Relaxed structures: R-3m RbNdO2(10-14) on I-4 Cu2ZnSnS4(001)

2 cells of RbNdO2(10-14) on 2 of Cu2ZnSnS4(001), with [20-2-1] along [110]; the film is strained by +5.0% and −1.6% in the plane and −0.9% along its normal. The learned potential PET-MAD placed the film on the substrate, for up to three pairs of terminations. DFT then relaxed up to 6 Å on each side of the interface, with the rest of the substrate held and the rest of the film rigid, and the same atoms of each slab alone.

The interface (20 Cu, 14 Nd, 28 O, 14 Rb, 40 S, 10 Sn and 10 Zn atoms), relaxed in r2SCAN+rVV10:
136
Lattice="5.3958 5.3958 0 -5.3958 5.3958 0 0 0 60.48" pbc="T T F"
Sn -2.011 4.812 7.905
Cu -0.123 2.827 8.824
S 1.45 4.235 9.023
S 3.944 6.588 9.024
S -4.053 4.078 9.125
S -1.204 6.821 9.106
Zn 2.673 2.724 10.195
Cu 0.039 0.102 10.296
Zn 2.616 7.963 10.28
Cu -0.026 5.345 10.357
S 4.023 4.155 11.64
S -1.45 4.073 11.711
S 1.371 6.588 11.73
S -3.949 6.685 11.695
Sn 0.007 2.693 13.037
Sn -0.009 8.102 13.021
Cu -2.689 5.389 13.079
Cu 2.738 5.356 13.073
S -3.968 4.091 14.471
S 1.427 4.091 14.471
S -1.427 6.701 14.471
S 3.968 6.701 14.471
Zn 0 0 15.771
Cu -2.698 2.698 15.771
Cu 2.698 2.698 15.771
Zn 0 5.396 15.771
S 1.305 1.427 17.071
S -1.305 3.968 17.071
S 1.305 6.823 17.071
S -1.305 9.364 17.071
Cu 0 2.698 18.463
Sn -2.698 5.396 18.463
Sn 2.698 5.396 18.463
Cu 0 8.094 18.463
S -1.27 1.393 19.855
S 1.27 4.003 19.855
S -1.27 6.789 19.855
S 1.27 9.399 19.855
Cu 0 0 21.155
Zn -2.698 2.698 21.155
Zn 2.698 2.698 21.155
Cu 0 5.396 21.155
S -1.393 4.125 22.455
S 4.003 4.125 22.455
S -4.003 6.666 22.455
S 1.393 6.666 22.455
Sn 0 2.698 23.848
Cu -2.698 5.396 23.848
Cu 2.698 5.396 23.848
Sn 0 8.094 23.848
S -3.968 4.091 25.24
S 1.427 4.091 25.24
S -1.427 6.701 25.24
S 3.968 6.701 25.24
Zn 0 0 26.54
Cu -2.698 2.698 26.54
Cu 2.698 2.698 26.54
Zn 0 5.396 26.54
S 1.305 1.427 27.84
S -1.305 3.968 27.84
S 1.305 6.823 27.84
S -1.305 9.364 27.84
Cu 0.039 2.732 29.223
Sn 2.668 5.359 29.228
Cu -0.108 7.979 29.213
Sn -2.627 5.47 29.265
S 1.135 9.47 30.434
S -1.365 1.482 30.532
S 1.324 3.954 30.679
S -1.193 6.765 30.797
Cu 5.316 5.436 31.789
Zn 2.404 8.212 31.785
Zn 2.794 2.821 32.129
Cu 0.199 5.382 32.113
S -1.388 3.924 33.111
S -3.965 6.579 33.198
S 1.627 6.736 33.389
S -1.132 9.485 33.427
Sn -1.127 1.424 33.72
Cu -3.151 4.745 34.275
O -0.938 1.578 35.73
Rb -0.335 4.807 35.936
O -3.572 4.375 36.142
Rb -3.144 7.536 36.056
Nd 2.034 7.387 36.332
Nd -0.569 9.956 36.323
O -0.282 7.634 36.641
O 2.438 4.989 36.662
O -0.604 10.014 38.648
O 2.086 7.34 38.651
Rb -0.328 2.232 38.843
Rb -3.034 4.911 38.866
Nd 2.339 4.881 38.951
Nd -0.383 7.55 38.977
O -0.083 5.146 39.197
O -2.789 7.85 39.193
O 2.278 4.771 41.349
O -0.42 7.469 41.349
Nd -0.193 5.065 41.587
Nd -2.89 7.763 41.587
Rb 2.5 7.767 41.587
Rb -0.198 10.465 41.587
O 0.03 2.659 41.823
O -2.668 5.357 41.823
O -0.256 4.934 43.971
O -2.954 7.632 43.971
Nd -0.029 2.531 44.209
Nd -2.727 5.229 44.209
Rb 2.663 5.233 44.208
Rb -0.034 7.931 44.208
O -2.505 2.823 44.444
O -5.203 5.521 44.444
O -0.093 2.4 46.593
O -2.791 5.098 46.593
Nd -2.563 2.695 46.831
Nd -5.261 5.392 46.831
Rb 0.129 5.396 46.83
Rb -2.569 8.094 46.83
O 3.055 5.684 47.066
O 0.357 8.382 47.066
O 2.713 7.99 49.281
O 0.015 10.688 49.281
Rb 0.234 2.818 49.504
Rb -2.464 5.516 49.504
Nd 2.99 5.573 49.557
Nd 0.292 8.271 49.557
O 0.505 5.784 49.796
O -2.193 8.482 49.796
O 2.844 5.423 51.912
O 0.146 8.12 51.912
Nd 0.323 5.607 52.101
Nd -2.375 8.305 52.101
O 0.676 3.256 52.231
O -2.022 5.954 52.231
Rb -2.332 2.948 52.436
Rb -5.029 5.646 52.436

The strained slab of R-3m RbNdO2(10-14) alone (14 Nd, 28 O and 14 Rb atoms), relaxed in r2SCAN+rVV10:
56
Lattice="5.3958 5.3958 0 -5.3958 5.3958 0 0 0 30.24" pbc="T T F"
Rb -0.549 4.696 7.013
Rb -3.247 7.394 7.013
O -0.879 1.666 7.205
O -3.577 4.364 7.205
Nd 2.178 7.424 7.38
Nd -0.52 10.122 7.38
O 2.384 4.925 7.503
O -0.314 7.623 7.503
O 2.025 7.269 9.619
O -0.673 9.966 9.619
Nd 2.248 4.793 9.841
Nd -0.45 7.491 9.841
Rb -0.396 2.159 9.889
Rb -3.093 4.857 9.889
O -0.148 5.095 10.095
O -2.846 7.793 10.095
O 2.215 4.715 12.261
O -0.483 7.413 12.261
Nd -0.255 5.01 12.499
Nd -2.953 7.708 12.499
Rb 2.437 7.712 12.498
Rb -0.261 10.409 12.498
O -0.033 2.604 12.734
O -2.731 5.302 12.734
O -0.319 4.879 14.882
O -3.017 7.577 14.882
Nd -0.092 2.475 15.12
Nd -2.789 5.173 15.12
Rb 2.601 5.177 15.12
Rb -0.097 7.875 15.12
O -2.567 2.767 15.356
O -5.265 5.465 15.356
O -0.156 2.345 17.504
O -2.853 5.042 17.504
Nd -2.626 2.639 17.742
Nd -5.324 5.337 17.742
Rb 0.066 5.341 17.741
Rb -2.632 8.039 17.741
O 2.992 5.629 17.978
O 0.294 8.327 17.978
O 2.651 7.935 20.192
O -0.047 10.632 20.192
Rb 0.172 2.762 20.416
Rb -2.526 5.46 20.416
Nd 2.927 5.517 20.468
Nd 0.229 8.215 20.468
O 0.442 5.728 20.707
O -2.255 8.426 20.707
O 2.781 5.367 22.823
O 0.083 8.065 22.823
Nd 0.26 5.551 23.012
Nd -2.437 8.249 23.012
O 0.614 3.201 23.142
O -2.084 5.899 23.142
Rb -2.394 2.893 23.347
Rb -5.092 5.591 23.347

The interface (20 Cu, 14 Nd, 28 O, 14 Rb, 40 S, 10 Sn and 10 Zn atoms), relaxed in r2SCAN+rVV10:
136
Lattice="5.3958 5.3958 0 -5.3958 5.3958 0 0 0 57.6" pbc="T T F"
Cu 2.668 2.717 6.635
Zn 0.033 10.752 6.807
S -1.291 3.991 7.195
S 1.276 6.786 7.19
S 1.306 1.464 7.59
S -1.312 9.31 7.586
Cu -0.228 2.874 8.808
Sn -2.445 5.202 8.782
Sn 2.458 5.595 8.773
Cu 0.237 7.917 8.804
S -1.304 1.371 10.179
S 1.247 4.002 10.176
S -1.238 6.794 10.182
S 1.303 9.428 10.175
Zn -2.701 2.701 11.485
Zn 2.698 2.699 11.456
Cu 0.001 5.392 11.499
Cu 5.391 5.397 11.468
S -1.393 4.125 12.775
S 4.003 4.125 12.775
S -4.003 6.666 12.775
S 1.393 6.666 12.775
Sn 0 2.698 14.168
Cu -2.698 5.396 14.168
Cu 2.698 5.396 14.168
Sn 0 8.094 14.168
S -3.968 4.091 15.56
S 1.427 4.091 15.56
S -1.427 6.701 15.56
S 3.968 6.701 15.56
Zn 0 0 16.86
Cu -2.698 2.698 16.86
Cu 2.698 2.698 16.86
Zn 0 5.396 16.86
S 1.305 1.427 18.16
S -1.305 3.968 18.16
S 1.305 6.823 18.16
S -1.305 9.364 18.16
Cu 0 2.698 19.552
Sn -2.698 5.396 19.552
Sn 2.698 5.396 19.552
Cu 0 8.094 19.552
S -1.27 1.393 20.945
S 1.27 4.003 20.945
S -1.27 6.789 20.945
S 1.27 9.399 20.945
Cu 0 0 22.244
Zn -2.698 2.698 22.244
Zn 2.698 2.698 22.244
Cu 0 5.396 22.244
S -1.393 4.125 23.544
S 4.003 4.125 23.544
S -4.003 6.666 23.544
S 1.393 6.666 23.544
Sn 0 2.698 24.937
Cu -2.698 5.396 24.937
Cu 2.698 5.396 24.937
Sn 0 8.094 24.937
S -3.968 4.091 26.329
S 1.427 4.091 26.329
S -1.427 6.701 26.329
S 3.968 6.701 26.329
Zn 0 0.005 27.637
Cu -2.693 2.701 27.633
Cu 2.691 2.693 27.627
Zn -0.002 5.388 27.631
S 1.268 1.472 28.937
S -1.28 3.937 28.948
S 1.308 6.822 28.925
S -1.286 9.334 28.915
Sn 2.653 5.318 30.29
Sn -2.648 5.465 30.252
Cu 0.009 8.06 30.343
Cu -0.007 2.725 30.452
S 1.237 9.529 31.636
S 4.123 6.645 31.731
S -1.334 6.828 31.723
S 1.418 3.918 31.814
Zn -2.718 2.739 32.614
Cu 0.014 5.385 32.719
Rb -2.999 5.766 34.396
Rb -0.345 8.431 34.379
O -2.638 2.672 34.495
O 0.076 5.357 34.676
Nd -0.15 2.923 34.832
Nd 2.506 5.559 34.791
O -0.51 0.553 35.087
O 2.196 3.22 35.09
O -0.155 2.883 37.084
O 2.549 5.57 37.066
Rb -3.151 3.157 37.278
Rb -0.43 5.85 37.339
Nd -0.383 0.403 37.389
Nd 2.329 3.099 37.408
O -3.38 6.106 37.638
O -0.68 8.801 37.636
O -0.3 0.374 39.793
O 2.397 3.072 39.793
Rb -0.599 3.293 40.03
Nd -3.293 5.997 40.031
Rb 2.099 5.991 40.03
Nd -0.595 8.695 40.031
O -0.887 6.219 40.266
O 1.811 8.917 40.266
O -3.162 5.933 42.414
O -0.464 8.631 42.414
Nd -3.456 3.462 42.652
Rb 1.936 3.457 42.652
Nd -0.758 6.16 42.652
Rb 4.633 6.155 42.652
O -1.05 3.685 42.888
O 1.648 6.383 42.888
O -3.325 3.399 45.036
O -0.628 6.096 45.036
Nd -0.922 3.626 45.274
Rb -3.624 6.318 45.273
Nd 1.776 6.324 45.274
Rb -0.926 9.016 45.273
O 1.484 3.848 45.51
O 4.182 6.546 45.51
O -0.822 3.507 47.724
O 1.876 6.205 47.724
Rb -1.045 6.424 47.948
Rb 1.653 9.121 47.948
Nd 1.596 3.783 48
Nd 4.294 6.481 48
O -4.011 6.694 48.239
O -1.313 9.392 48.239
O 1.746 3.637 50.355
O 4.444 6.335 50.355
Nd -3.834 6.512 50.544
Nd -1.136 9.21 50.544
O -1.484 6.866 50.674
O 1.214 9.564 50.674
Rb -1.176 3.858 50.879
Rb 1.522 6.556 50.879
